Relaxed point defects in BeHgZnTe3 (Imm2)

Each is one defect in a periodic cell, named by the atoms that it adds and removes. Nearby atoms may have rearranged, and its site needn't be the most stable one. Unless it was free, the lattice is the bulk crystal's, which may come from another functional.

Te in place of one Zn atom (Be9Hg9Te28Zn8, charge +1, atomic moments summing to 0.6 μB), relaxed in r2SCAN+rVV10:
54
Lattice="12.7675 0 0 0 12.7933 0 6.3838 6.3966 9.2968" pbc="T T T"
Be 8.338 4.218 0.01
Te 3.974 6.492 1.02
Te 4.187 10.653 1.243
Te 8.465 2.077 1.316
Te 12.738 2.093 1.304
Te 4.256 2.157 1.317
Te 8.407 6.345 1.309
Te 12.651 6.351 1.287
Te 8.475 10.61 1.268
Te 12.723 10.606 1.276
Zn 6.314 10.56 2.729
Zn 10.596 2.016 2.847
Zn 2.101 2.056 2.845
Zn 2.01 6.341 2.798
Zn 10.523 6.273 2.837
Zn 2.077 10.594 2.831
Zn 10.591 10.553 2.829
Zn 6.36 14.763 2.887
Te 5.787 6.077 3.304
Te 10.875 4.156 4.322
Te 15.148 4.216 4.295
Te 10.789 8.408 4.316
Te 15.027 8.449 4.321
Te 10.746 12.674 4.333
Te 14.996 12.714 4.341
Te 6.572 8.529 4.435
Te 6.457 12.581 4.361
Te 6.726 3.738 4.808
Hg 13.134 4.52 6.136
Hg 8.705 12.986 6.124
Hg 13.01 8.735 6.173
Hg 4.417 8.758 6.194
Hg 4.429 12.978 6.178
Hg 12.952 13.004 6.156
Hg 4.484 4.363 6.306
Hg 9.085 4.54 6.323
Hg 8.946 8.722 6.28
Te 8.354 15.028 7.927
Te 12.663 15.083 7.932
Te 12.679 6.517 7.983
Te 16.928 6.51 7.988
Te 8.34 10.774 7.976
Te 12.631 10.785 7.972
Te 16.86 10.766 8.029
Te 8.426 6.53 8.052
Te 16.848 14.953 8.054
Be 10.504 15.017 9.122
Be 10.493 10.632 9.213
Be 10.564 6.419 9.296
Be 18.991 10.606 9.287
Be 14.713 14.859 9.295
Be 19.004 14.874 9.274
Be 19.028 19.148 9.295
Be 14.791 19.16 9.266

Te in place of one Be atom (Be8Hg9Te28Zn9, charge +2), relaxed in r2SCAN+rVV10:
54
Lattice="12.7675 0 0 0 12.7933 0 6.3838 6.3966 9.2968" pbc="T T T"
Be 4.141 4.197 0.004
Be 4.17 8.458 0.005
Be 8.304 12.739 0.019
Be 4.28 12.701 0.092
Te 4.221 2.065 1.321
Te 8.408 2.08 1.297
Te 4.225 6.324 1.306
Te 8.472 6.347 1.293
Te 12.735 6.302 1.315
Te 4.258 10.575 1.331
Te 8.492 10.625 1.293
Te 12.685 2.244 1.459
Te 12.805 10.298 1.577
Zn 2.11 6.241 2.844
Zn 6.352 6.265 2.838
Zn 10.575 6.259 2.836
Zn 6.326 2.026 2.905
Zn 10.529 10.546 2.911
Zn 6.389 10.56 2.863
Zn 2.167 14.767 2.92
Zn 10.436 14.76 2.911
Zn 2.242 10.495 2.981
Te 10.753 4.131 4.338
Te 6.525 8.405 4.329
Te 10.787 8.381 4.341
Te 14.959 4.124 4.36
Te 6.429 4.169 4.401
Te 15.005 8.339 4.401
Te 6.491 12.68 4.38
Te 10.761 12.662 4.391
Te 15.005 12.654 4.407
Hg 8.727 9.014 6.003
Hg 4.494 9.062 5.999
Hg 8.647 4.282 6.127
Hg 12.946 4.45 6.204
Hg 4.374 4.479 6.203
Hg 12.978 8.799 6.186
Hg 8.691 13.005 6.173
Hg 12.979 13.011 6.219
Hg 4.469 13.086 6.19
Te 16.435 6.709 7.67
Te 8.865 6.564 7.751
Te 12.633 6.516 7.983
Te 8.39 10.773 8.031
Te 12.634 10.783 8.02
Te 16.881 10.826 8.019
Te 8.41 15.01 8.04
Te 12.663 15.038 8.024
Te 16.936 15.085 8.043
Te 6.327 6.297 9.047
Be 19.008 10.656 9.235
Be 14.747 10.612 9.291
Be 19.053 14.788 9.285
Be 14.786 14.885 9.292

Te in place of one Be atom (Be8Hg9Te28Zn9, charge +1, atomic moments summing to 0.6 μB), loosely relaxed in r2SCAN+rVV10:
54
Lattice="12.7675 0 0 0 12.7933 0 6.3838 6.3966 9.2968" pbc="T T T"
Be 4.144 4.213 0.008
Be 8.365 4.227 0.002
Be 4.169 8.462 0.004
Be 8.405 8.494 0
Be 8.273 12.761 0.034
Be 4.267 12.729 0.103
Te 4.236 2.094 1.345
Te 8.423 2.101 1.317
Te 12.707 2.237 1.296
Te 4.231 6.338 1.324
Te 12.736 6.291 1.312
Te 8.467 6.359 1.316
Te 4.263 10.582 1.339
Te 8.493 10.63 1.308
Te 12.817 10.198 1.608
Zn 2.059 2.014 2.804
Zn 10.579 1.983 2.796
Zn 10.587 6.245 2.847
Zn 6.342 2.066 2.93
Zn 2.1 6.25 2.853
Zn 6.351 6.277 2.877
Zn 10.535 10.528 2.933
Zn 6.389 10.563 2.884
Zn 2.262 10.508 3.008
Te 10.769 4.101 4.313
Te 14.938 4.112 4.331
Te 10.774 12.683 4.348
Te 6.451 4.192 4.448
Te 15.015 8.348 4.422
Te 6.511 8.42 4.371
Te 10.765 8.363 4.372
Te 6.486 12.697 4.389
Te 14.992 12.709 4.362
Hg 8.742 4.352 6.136
Hg 4.485 9.022 6.083
Hg 8.73 8.979 6.069
Hg 8.723 13.027 6.149
Hg 4.32 4.535 6.163
Hg 12.935 4.48 6.181
Hg 12.975 8.782 6.201
Hg 12.973 13.01 6.203
Hg 4.431 13.127 6.166
Te 16.418 6.703 7.726
Te 8.825 6.558 7.823
Te 12.617 6.516 8.001
Te 8.403 10.818 8.024
Te 12.637 10.79 8.016
Te 16.866 10.873 8.018
Te 8.415 15.022 8.032
Te 12.667 15.046 8.017
Te 16.936 15.113 8.047
Te 6.277 18.637 8.908
Be 19.006 10.657 9.25
Be 19.058 14.745 9.29

Hg in place of one Te atom (Be9Hg10Te26Zn9, charge +2), relaxed in r2SCAN+rVV10:
54
Lattice="12.7675 0 0 0 12.7933 0 6.3838 6.3966 9.2968" pbc="T T T"
Be 12.691 4.188 0.024
Be 12.662 8.479 0.001
Be 12.673 12.739 0.017
Te 4.238 2.095 1.307
Te 8.491 2.095 1.291
Te 12.746 2.062 1.305
Te 4.206 6.375 1.3
Te 8.49 6.383 1.299
Te 12.739 6.351 1.32
Te 4.188 10.623 1.282
Te 8.496 10.597 1.291
Te 12.733 10.602 1.319
Zn 6.349 6.049 2.682
Zn 6.337 10.864 2.675
Zn 2.105 2.01 2.843
Zn 10.61 2.009 2.84
Zn 6.37 2.057 2.844
Zn 2.094 6.219 2.861
Zn 10.606 6.256 2.858
Zn 2.085 10.619 2.864
Zn 10.605 10.573 2.869
Te 10.775 4.136 4.343
Te 10.664 8.408 4.348
Te 14.988 8.413 4.305
Hg 6.412 8.493 4.295
Te 14.989 4.126 4.371
Te 6.522 4.179 4.413
Te 6.527 12.719 4.417
Te 10.766 12.685 4.36
Te 15.003 12.699 4.382
Hg 4.403 4.375 6.149
Hg 8.804 4.418 6.196
Hg 12.954 4.464 6.189
Hg 12.917 8.741 6.161
Hg 4.425 13.02 6.159
Hg 8.795 13.02 6.207
Hg 12.956 13.004 6.187
Hg 8.854 8.699 6.35
Hg 16.696 8.651 6.415
Te 16.931 6.398 8.012
Te 8.397 6.455 7.992
Te 12.673 6.517 7.987
Te 8.407 10.798 8.024
Te 12.689 10.775 8
Te 16.984 10.818 8.026
Te 8.401 15.033 8.018
Te 12.654 15.038 7.999
Te 16.921 15.014 8.02
Be 10.56 6.404 9.261
Be 10.566 10.604 9.279
Be 14.821 10.635 9.284
Be 10.54 14.893 9.258
Be 14.769 14.881 9.259
Be 14.778 19.168 9.281

Hg in place of one Te atom (Be9Hg10Te26Zn9, charge -2), loosely relaxed in r2SCAN+rVV10:
54
Lattice="12.7675 0 0 0 12.7933 0 6.3838 6.3966 9.2968" pbc="T T T"
Be 3.913 8.481 0.355
Te 8.408 2.115 1.123
Te 8.447 6.487 1.092
Te 12.73 2.082 1.223
Te 4.19 2.061 1.283
Te 12.73 6.341 1.281
Te 12.749 10.614 1.288
Te 8.506 10.663 1.308
Te 4.085 6.264 1.45
Te 4.075 10.687 1.494
Zn 10.491 2.069 2.717
Zn 6.345 2.045 2.787
Zn 10.517 6.238 2.778
Zn 6.373 6.341 2.761
Zn 10.601 10.5 2.839
Zn 6.33 10.604 2.844
Zn 2.089 2.021 2.877
Zn 14.732 6.359 3.003
Zn 14.752 10.729 3.032
Te 10.974 4.121 4.248
Te 10.692 12.692 4.156
Te 6.682 4.198 4.25
Te 6.471 8.445 4.329
Te 10.759 8.354 4.319
Te 14.89 4.173 4.409
Te 6.471 12.742 4.359
Te 14.826 8.503 4.476
Te 14.642 12.801 4.526
Hg 4.537 4.533 5.927
Hg 4.214 13.024 5.978
Hg 9.032 4.522 6.101
Hg 4.374 8.721 6.126
Hg 8.73 8.729 6.132
Hg 8.798 13.024 6.118
Hg 12.379 13.769 6.355
Hg 12.85 8.466 6.508
Hg 14.193 16.047 6.986
Te 12.616 6.045 7.886
Te 16.907 6.451 7.915
Te 8.412 10.781 7.948
Te 16.903 10.809 7.921
Te 12.57 10.855 7.887
Te 17.269 15.053 7.902
Te 8.426 6.463 7.958
Te 8.536 15.054 7.993
Hg 12.426 15.048 8.883
Be 14.698 10.678 9.136
Be 15.125 15.148 9.074
Be 14.707 6.325 9.19
Be 19.041 10.621 9.216
Be 19.035 19.124 9.22
Be 10.538 10.595 9.273
Be 6.479 14.867 9.27
Be 10.568 19.112 9.285

Hg in place of one Te atom (Be9Hg10Te26Zn9, charge -4), relaxed in r2SCAN+rVV10:
54
Lattice="12.7675 0 0 0 12.7933 0 6.3838 6.3966 9.2968" pbc="T T T"
Be 4.178 0.021 0.028
Be 0.153 8.409 0.116
Be 4.018 8.667 0.262
Te 8.505 6.538 1.053
Te 12.688 2.025 1.237
Te 8.387 2.139 1.164
Te 4.186 2.159 1.324
Te 4.228 6.431 1.332
Te 12.756 10.616 1.342
Te 8.495 10.681 1.312
Te 12.812 6.308 1.352
Te 4.109 10.783 1.534
Zn 10.48 2.108 2.745
Zn 6.488 6.54 2.718
Zn 10.548 6.225 2.787
Zn 6.376 2.298 2.899
Zn 10.583 10.54 2.873
Zn 6.361 10.754 2.916
Zn 2.064 2.098 2.986
Zn 2.186 6.349 2.971
Zn 14.759 10.675 3.05
Te 10.754 12.728 4.207
Te 14.135 4.322 4.264
Te 6.313 4.533 4.307
Te 10.772 8.371 4.332
Te 10.711 4.132 4.367
Te 6.451 8.592 4.38
Te 6.541 12.883 4.404
Te 14.918 8.479 4.478
Te 14.731 12.716 4.533
Hg 4.032 15.529 4.929
Hg 8.567 4.661 5.97
Hg 4.305 12.796 6.149
Hg 8.735 8.743 6.17
Hg 8.883 13.137 6.19
Hg 4.407 8.349 6.311
Hg 12.628 13.767 6.349
Hg 12.906 8.451 6.475
Hg 14.57 16.165 6.904
Te 16.876 6.057 7.825
Te 12.597 6.089 7.94
Te 12.627 10.852 7.877
Te 8.385 6.509 8.021
Te 16.951 10.628 7.978
Te 8.437 10.817 7.987
Te 17.411 14.956 8.05
Te 8.519 15.165 8.047
Hg 12.424 15.418 8.585
Be 15.256 15.18 9.051
Be 14.782 6.372 9.179
Be 14.73 10.683 9.178
Be 18.928 19.106 9.207
Be 19.067 10.584 9.283
Be 10.587 10.66 9.272

Hg in place of one Te atom (Be9Hg10Te26Zn9, charge -1, atomic moments summing to 0.6 μB), loosely relaxed in r2SCAN+rVV10:
54
Lattice="12.7675 0 0 0 12.7933 0 6.3838 6.3966 9.2968" pbc="T T T"
Be 12.776 8.508 0.028
Be 3.83 8.463 0.296
Te 8.41 6.493 1.121
Te 4.223 2.083 1.243
Te 8.446 2.109 1.174
Te 12.726 2.103 1.268
Te 12.676 6.369 1.304
Te 8.479 10.644 1.278
Te 12.72 10.658 1.32
Te 4.124 10.655 1.404
Te 4.055 6.283 1.457
Zn 2.129 2.09 2.826
Zn 6.347 2.06 2.785
Zn 10.524 2.138 2.797
Zn 10.488 6.277 2.825
Zn 6.332 6.356 2.785
Zn 6.324 10.58 2.832
Zn 2.023 10.638 2.944
Zn 10.581 10.604 2.88
Zn 14.69 6.365 2.991
Te 6.65 4.203 4.257
Te 10.97 4.181 4.333
Te 10.72 8.425 4.33
Te 6.466 8.453 4.347
Te 6.502 12.731 4.317
Te 10.712 12.778 4.303
Te 14.876 4.184 4.413
Te 14.934 12.771 4.37
Te 14.875 8.501 4.459
Hg 4.508 4.599 5.922
Hg 8.952 4.556 6.108
Hg 4.394 13.017 6.092
Hg 4.401 8.735 6.159
Hg 8.706 8.755 6.175
Hg 8.713 13.063 6.174
Hg 12.885 13.224 6.247
Hg 12.846 8.444 6.402
Hg 14.151 15.983 6.955
Te 12.646 6.076 7.863
Te 16.91 6.476 7.937
Te 12.593 10.781 7.937
Te 17.205 15.098 7.925
Te 8.418 6.498 7.982
Te 8.379 10.812 7.981
Te 16.898 10.814 7.956
Te 8.409 15.101 8.008
Hg 12.172 14.822 8.478
Be 15.068 15.072 9.086
Be 14.716 6.338 9.193
Be 19.036 6.367 9.244
Be 14.73 10.67 9.194
Be 10.586 19.122 9.246
Be 10.498 10.637 9.286
Be 19.023 10.637 9.26

Zn in place of one Te atom (Be9Hg9Te26Zn10, charge +2), loosely relaxed in r2SCAN+rVV10:
54
Lattice="12.7675 0 0 0 12.7933 0 6.3838 6.3966 9.2968" pbc="T T T"
Be 12.625 4.226 0.023
Be 12.62 12.749 0.017
Be 8.807 8.469 0.148
Be 12.665 8.492 0.069
Be 3.624 8.515 0.309
Te 4.224 2.102 1.256
Te 8.456 2.072 1.271
Te 12.7 2.088 1.314
Te 12.706 6.35 1.343
Te 4.213 6.393 1.292
Te 8.474 6.357 1.309
Te 4.202 10.622 1.305
Te 8.436 10.579 1.289
Te 12.705 10.632 1.354
Zn 6.331 2.021 2.827
Zn 10.571 2.011 2.834
Zn 2.082 2.073 2.798
Zn 2.06 6.345 2.888
Zn 10.615 6.271 2.927
Zn 6.338 6.358 2.868
Zn 6.321 10.525 2.881
Zn 10.583 10.538 2.897
Zn 2.057 10.597 2.908
Te 6.489 4.173 4.295
Te 15.047 4.168 4.339
Te 6.502 12.692 4.331
Te 15.099 12.776 4.35
Te 10.691 4.097 4.412
Te 6.471 8.434 4.402
Te 10.71 8.414 4.407
Te 14.972 8.461 4.405
Te 10.654 12.696 4.395
Hg 12.936 12.657 6.019
Hg 12.935 4.429 6.08
Hg 4.508 4.604 6.124
Hg 8.622 4.584 6.154
Hg 12.918 8.647 6.228
Hg 4.427 8.741 6.202
Hg 8.674 8.751 6.215
Hg 4.542 12.952 6.231
Hg 8.64 12.976 6.252
Zn 13.642 14.921 7.482
Te 12.634 6.365 7.996
Te 8.351 6.524 8.033
Te 16.898 6.519 8.016
Te 8.351 10.783 8.029
Te 12.638 10.776 8.026
Te 16.91 10.776 8.017
Te 8.294 15.085 7.985
Te 17.031 15.085 7.956
Be 14.807 10.624 9.283
Be 10.46 10.654 9.274
Be 10.472 19.139 9.268
Be 14.786 19.116 9.27

Zn in place of one Te atom (Be9Hg9Te26Zn10, charge -2), loosely relaxed in r2SCAN+rVV10:
54
Lattice="12.7675 0 0 0 12.7933 0 6.3838 6.3966 9.2968" pbc="T T T"
Be 4.167 8.451 0.024
Be 12.695 8.47 0.03
Be 8.414 12.719 0.034
Be 4.161 12.704 0.065
Be 12.727 12.671 0.104
Te 4.15 6.219 1.163
Te 8.514 6.276 1.207
Te 4.246 2.096 1.333
Te 8.499 2.087 1.333
Te 12.729 6.337 1.332
Te 8.535 10.575 1.284
Te 12.757 2.085 1.382
Te 4.339 10.544 1.448
Te 12.776 10.547 1.427
Zn 6.326 6.367 2.614
Zn 2.131 2.037 2.919
Zn 10.614 2.017 2.919
Zn 6.361 2.254 2.891
Zn 2.111 6.34 2.864
Zn 10.59 6.359 2.873
Zn 10.612 10.434 2.938
Zn 2.155 10.462 2.955
Zn 6.588 10.598 3.013
Zn 6.123 8.229 3.938
Te 10.742 4.176 4.39
Te 15.034 4.181 4.403
Te 6.519 4.368 4.364
Te 10.702 12.648 4.405
Te 15.038 12.666 4.399
Te 6.471 12.914 4.355
Te 10.314 8.368 4.523
Te 15.091 8.366 4.486
Hg 7.662 9.792 5.314
Hg 12.737 8.642 5.909
Hg 4.501 4.51 6.235
Hg 12.972 4.463 6.218
Hg 8.746 4.705 6.23
Hg 5.09 8.426 6.213
Hg 12.95 12.923 6.189
Hg 4.493 12.795 6.303
Hg 8.681 13.019 6.301
Te 8.39 10.635 7.932
Te 12.698 10.636 7.907
Te 12.661 6.497 8.044
Te 16.958 10.573 7.981
Te 12.68 14.988 8.011
Te 16.974 14.996 7.988
Te 8.433 15.135 8.046
Te 8.42 6.641 8.104
Te 16.958 6.439 8.173
Be 10.548 10.522 9.158
Be 14.853 10.572 9.22
Be 19.054 10.621 9.29
Be 14.832 14.835 9.261

Zn in place of one Te atom (Be9Hg9Te26Zn10, charge -4), relaxed in r2SCAN+rVV10:
54
Lattice="12.7675 0 0 0 12.7933 0 6.3838 6.3966 9.2968" pbc="T T T"
Be 0.193 8.435 0.131
Be 4.2 8.718 0.106
Be 4.16 12.81 0.054
Te 8.392 2.092 1.144
Te 8.518 6.497 1.051
Te 12.682 2.027 1.23
Te 4.293 6.477 1.258
Te 8.474 10.622 1.29
Te 4.161 2.15 1.362
Te 12.849 6.318 1.352
Te 12.772 10.633 1.361
Te 4.093 10.771 1.531
Zn 10.474 2.073 2.74
Zn 6.497 6.522 2.716
Zn 10.581 6.215 2.78
Zn 6.385 2.259 2.88
Zn 2.255 6.393 2.93
Zn 10.58 10.541 2.863
Zn 6.344 10.726 2.905
Zn 14.772 2.113 3.027
Zn 14.777 10.793 3.104
Te 10.767 12.715 4.225
Te 10.724 4.107 4.346
Te 14.172 4.389 4.272
Te 6.362 4.494 4.286
Te 10.764 8.363 4.323
Te 6.439 8.567 4.383
Te 6.5 12.854 4.4
Te 14.942 8.521 4.455
Te 14.539 12.79 4.661
Hg 4.045 15.578 4.953
Hg 8.604 4.621 5.996
Hg 4.203 12.823 6.088
Hg 8.72 8.734 6.161
Hg 8.833 13.127 6.161
Hg 4.39 8.349 6.333
Hg 12.916 8.396 6.415
Hg 12.327 13.833 6.728
Hg 14.562 16.005 6.876
Te 16.881 6.03 7.808
Te 12.642 10.778 7.874
Te 12.577 6.029 7.955
Te 8.384 6.503 8.016
Te 16.972 10.642 7.965
Te 8.455 10.811 7.985
Te 8.559 15.158 8.037
Te 17.43 14.931 8.071
Zn 12.466 15.867 8.455
Be 15.271 15.094 9.061
Be 14.792 6.321 9.165
Be 14.757 10.643 9.166
Be 18.924 19.095 9.205
Be 10.603 10.649 9.283
Be 19.085 10.592 9.279

Zn in place of one Te atom (Be9Hg9Te26Zn10, charge +1, atomic moments summing to 0.6 μB), relaxed in r2SCAN+rVV10:
54
Lattice="12.7675 0 0 0 12.7933 0 6.3838 6.3966 9.2968" pbc="T T T"
Be 12.674 8.457 0.023
Be 12.636 12.733 -0.001
Be 8.747 8.577 0.175
Be 3.645 8.469 0.292
Te 8.444 2.107 1.246
Te 4.231 2.062 1.255
Te 12.722 2.07 1.301
Te 12.732 6.32 1.332
Te 4.234 6.354 1.286
Te 8.497 6.392 1.314
Te 4.233 10.576 1.283
Te 12.73 10.597 1.314
Te 8.505 10.662 1.373
Zn 2.103 1.941 2.822
Zn 6.341 2.011 2.829
Zn 10.563 1.999 2.798
Zn 2.083 6.261 2.892
Zn 10.627 6.261 2.912
Zn 6.364 6.358 2.862
Zn 2.08 10.546 2.884
Zn 10.653 10.534 2.918
Zn 6.343 10.551 2.883
Te 15.07 4.08 4.334
Te 6.492 4.173 4.298
Te 10.719 4.087 4.385
Te 6.473 8.441 4.398
Te 10.749 8.394 4.404
Te 14.983 8.398 4.382
Te 6.435 12.701 4.362
Te 10.677 12.702 4.352
Te 14.887 12.666 4.39
Hg 12.974 4.412 6.07
Hg 8.656 4.558 6.133
Hg 4.326 12.976 6.129
Hg 4.512 4.52 6.168
Hg 8.696 8.743 6.187
Hg 12.956 8.721 6.235
Hg 4.413 8.75 6.197
Hg 8.645 12.942 6.187
Hg 12.742 13.298 6.185
Zn 13.455 15.036 7.878
Te 12.66 6.355 7.982
Te 8.378 6.503 8.013
Te 16.909 6.506 8.006
Te 8.388 10.764 8.015
Te 16.909 10.79 8.007
Te 12.649 10.852 7.954
Te 8.323 15.046 7.957
Te 17.015 15.046 7.978
Be 10.535 10.601 9.239
Be 19.026 10.604 9.294
Be 14.772 10.659 9.251
Be 10.503 19.105 9.257
Be 14.8 19.134 9.282

Zn in place of one Te atom (Be9Hg9Te26Zn10, charge -1, atomic moments summing to 0.6 μB), relaxed in r2SCAN+rVV10:
54
Lattice="12.7675 0 0 0 12.7933 0 6.3838 6.3966 9.2968" pbc="T T T"
Be 12.676 4.254 0.035
Be 4.163 8.434 0.007
Be 12.694 8.483 0.036
Be 4.172 12.718 0.03
Be 12.749 12.711 0.05
Te 4.138 6.201 1.155
Te 8.495 6.3 1.24
Te 4.264 2.054 1.338
Te 8.511 2.069 1.323
Te 8.556 10.581 1.292
Te 12.767 2.092 1.366
Te 12.733 6.37 1.365
Te 4.323 10.532 1.417
Te 12.785 10.585 1.396
Zn 6.301 6.294 2.632
Zn 2.134 2.019 2.906
Zn 10.63 2.041 2.905
Zn 6.389 2.126 2.891
Zn 2.127 6.307 2.872
Zn 10.575 6.378 2.892
Zn 2.153 10.486 2.938
Zn 10.645 10.475 2.934
Zn 6.539 10.61 2.949
Zn 5.985 8.181 3.92
Te 6.547 4.274 4.341
Te 10.748 4.193 4.383
Te 15.037 4.159 4.397
Te 10.727 12.678 4.397
Te 15.048 12.662 4.404
Te 6.532 12.788 4.418
Te 10.329 8.423 4.528
Te 15.08 8.374 4.469
Hg 7.637 9.554 5.427
Hg 12.769 8.652 5.999
Hg 12.973 4.448 6.201
Hg 4.517 4.478 6.194
Hg 8.753 4.658 6.233
Hg 4.892 8.687 6.199
Hg 12.964 12.941 6.19
Hg 4.478 12.868 6.28
Hg 8.777 12.988 6.352
Te 12.687 10.657 7.94
Te 12.683 6.492 8.026
Te 8.439 6.655 8.05
Te 8.383 10.649 7.956
Te 12.68 14.995 8.014
Te 16.969 15.019 8.002
Te 8.427 15.118 8.043
Te 16.998 6.488 8.064
Te 16.935 10.682 8.051
Be 10.54 10.487 9.18
Be 14.812 10.578 9.263
Be 14.824 14.84 9.266
Be 14.832 19.14 9.289

Zn in place of one Te atom (Be9Hg9Te26Zn10, charge -3, atomic moments summing to 0.5 μB), loosely relaxed in r2SCAN+rVV10:
54
Lattice="12.7675 0 0 0 12.7933 0 6.3838 6.3966 9.2968" pbc="T T T"
Be 8.441 4.242 0.004
Be 12.694 4.263 0.007
Be 12.675 8.48 0.025
Be 8.383 12.713 0.103
Be 12.717 12.676 0.124
Te 4.203 6.221 1.089
Te 4.243 10.616 1.222
Te 4.241 2.106 1.326
Te 8.468 6.353 1.314
Te 8.465 10.579 1.347
Te 8.48 2.108 1.388
Te 12.746 2.102 1.403
Te 12.751 6.377 1.362
Te 12.753 10.548 1.436
Zn 2.198 6.392 2.808
Zn 6.284 6.455 2.78
Zn 2.129 2.075 2.926
Zn 6.33 2.17 2.941
Zn 10.591 6.436 2.909
Zn 2.192 10.501 2.88
Zn 6.339 10.499 2.938
Zn 10.607 2.069 2.954
Zn 10.584 10.473 2.976
Zn 5.571 8.324 3.964
Te 6.438 12.792 4.349
Te 10.73 4.236 4.416
Te 15.036 4.242 4.39
Te 6.501 4.311 4.377
Te 15.512 8.426 4.35
Te 10.677 12.692 4.426
Te 15.021 12.683 4.38
Te 10.497 8.425 4.618
Hg 7.788 9.476 4.933
Hg 13.089 8.567 5.803
Hg 12.981 4.518 6.226
Hg 12.946 12.835 6.226
Hg 4.498 4.552 6.26
Hg 8.693 4.615 6.263
Hg 4.476 12.787 6.313
Hg 8.604 12.818 6.327
Hg 5.49 8.428 6.498
Te 8.369 10.504 7.88
Te 12.744 10.577 7.923
Te 8.392 15.049 7.98
Te 12.691 14.997 7.966
Te 16.94 15.001 7.999
Te 12.703 6.548 8.061
Te 8.382 6.63 8.062
Te 16.937 10.611 8.052
Te 16.924 6.442 8.23
Be 10.522 10.53 9.119
Be 10.529 14.84 9.225
Be 14.808 14.865 9.293
Be 10.518 19.154 9.278

Be in place of one Te atom (Be10Hg9Te26Zn9, charge +2), loosely relaxed in r2SCAN+rVV10:
54
Lattice="12.7675 0 0 0 12.7933 0 6.3838 6.3966 9.2968" pbc="T T T"
Be 12.641 12.681 0.045
Be 12.638 4.258 0.083
Be 12.607 8.44 0.074
Te 4.155 6.277 1.239
Te 8.503 6.286 1.232
Te 8.509 10.547 1.234
Te 4.155 10.579 1.244
Te 4.19 2.044 1.283
Te 8.504 2.005 1.275
Te 12.725 2.063 1.317
Te 12.694 6.369 1.417
Te 12.702 10.549 1.408
Zn 6.335 5.857 2.545
Zn 6.328 10.939 2.519
Zn 6.357 2.31 2.684
Zn 2.06 2.029 2.863
Zn 10.611 1.983 2.863
Zn 2.089 6.329 2.919
Zn 10.544 6.33 2.931
Zn 10.535 10.438 2.922
Zn 2.103 10.471 2.919
Te 10.733 4.125 4.335
Te 10.771 12.622 4.322
Te 14.996 12.67 4.322
Te 14.984 4.147 4.352
Te 6.52 4.16 4.469
Te 10.412 8.389 4.545
Te 15.23 8.399 4.467
Te 6.513 12.398 4.606
Hg 7.933 8.418 5.898
Hg 5.084 8.543 5.962
Hg 12.959 8.616 6.056
Be 6.575 10.505 6.111
Hg 4.335 4.449 6.176
Hg 12.929 4.401 6.151
Hg 12.978 12.937 6.166
Hg 17.023 13.015 6.211
Hg 8.88 4.448 6.287
Hg 8.979 13.143 6.265
Te 8.31 10.728 7.946
Te 12.689 10.668 7.914
Te 17.016 10.668 7.932
Te 8.358 6.504 8.021
Te 12.665 6.457 7.953
Te 16.98 6.529 7.96
Te 12.635 14.981 7.957
Te 16.913 15.029 8.033
Te 8.355 15.039 8.085
Be 10.545 6.353 9.215
Be 10.589 10.523 9.194
Be 14.819 10.528 9.203
Be 10.54 14.833 9.244
Be 14.74 14.817 9.226
Be 14.805 19.115 9.194

Be in place of one Te atom (Be10Hg9Te26Zn9, charge +4), loosely relaxed in r2SCAN+rVV10:
54
Lattice="12.7675 0 0 0 12.7933 0 6.3838 6.3966 9.2968" pbc="T T T"
Be 4.17 4.335 0.03
Be 4.096 8.46 0
Be 8.331 8.481 0.034
Be 4.137 12.576 0.011
Be 8.321 4.282 0.082
Be 8.352 12.702 0.076
Te 4.149 2.06 1.307
Te 8.425 2.096 1.318
Te 4.169 6.376 1.349
Te 4.189 10.542 1.336
Te 12.698 10.506 1.339
Te 8.422 10.592 1.335
Te 8.416 6.375 1.352
Te 12.676 6.452 1.377
Zn 10.522 10.515 2.838
Zn 6.311 6.312 2.87
Zn 2.069 6.353 2.885
Zn 10.492 6.356 2.882
Zn 2.085 10.478 2.86
Zn 6.318 10.548 2.864
Zn 6.473 14.836 3.029
Zn 10.178 14.859 3.192
Zn 2.491 14.825 3.336
Te 10.825 12.657 4.307
Te 6.258 4.208 4.417
Te 10.827 4.24 4.375
Te 14.868 4.258 4.448
Te 6.392 8.43 4.381
Te 10.843 8.442 4.394
Te 14.975 8.42 4.442
Te 14.912 12.577 4.423
Te 6.377 12.66 4.407
Hg 8.641 8.842 5.882
Hg 8.693 13.252 5.91
Hg 8.579 16.871 5.943
Hg 4.416 8.717 6.231
Hg 4.328 12.967 6.232
Hg 17.036 4.461 6.331
Hg 13.011 8.749 6.3
Hg 12.942 13.038 6.263
Hg 12.922 4.422 6.385
Te 8.368 6.42 8.022
Te 8.341 10.72 8.017
Te 8.33 14.979 8.012
Te 16.813 15.006 8.028
Te 12.628 6.521 8.085
Te 16.896 6.563 8.132
Te 16.829 10.733 8.054
Te 12.627 10.802 8.055
Te 12.595 15.017 8.067
Be 8.882 8.569 8.843
Be 18.921 11.185 9.017
Be 6.216 18.623 9.021
Be 18.928 14.869 9.273
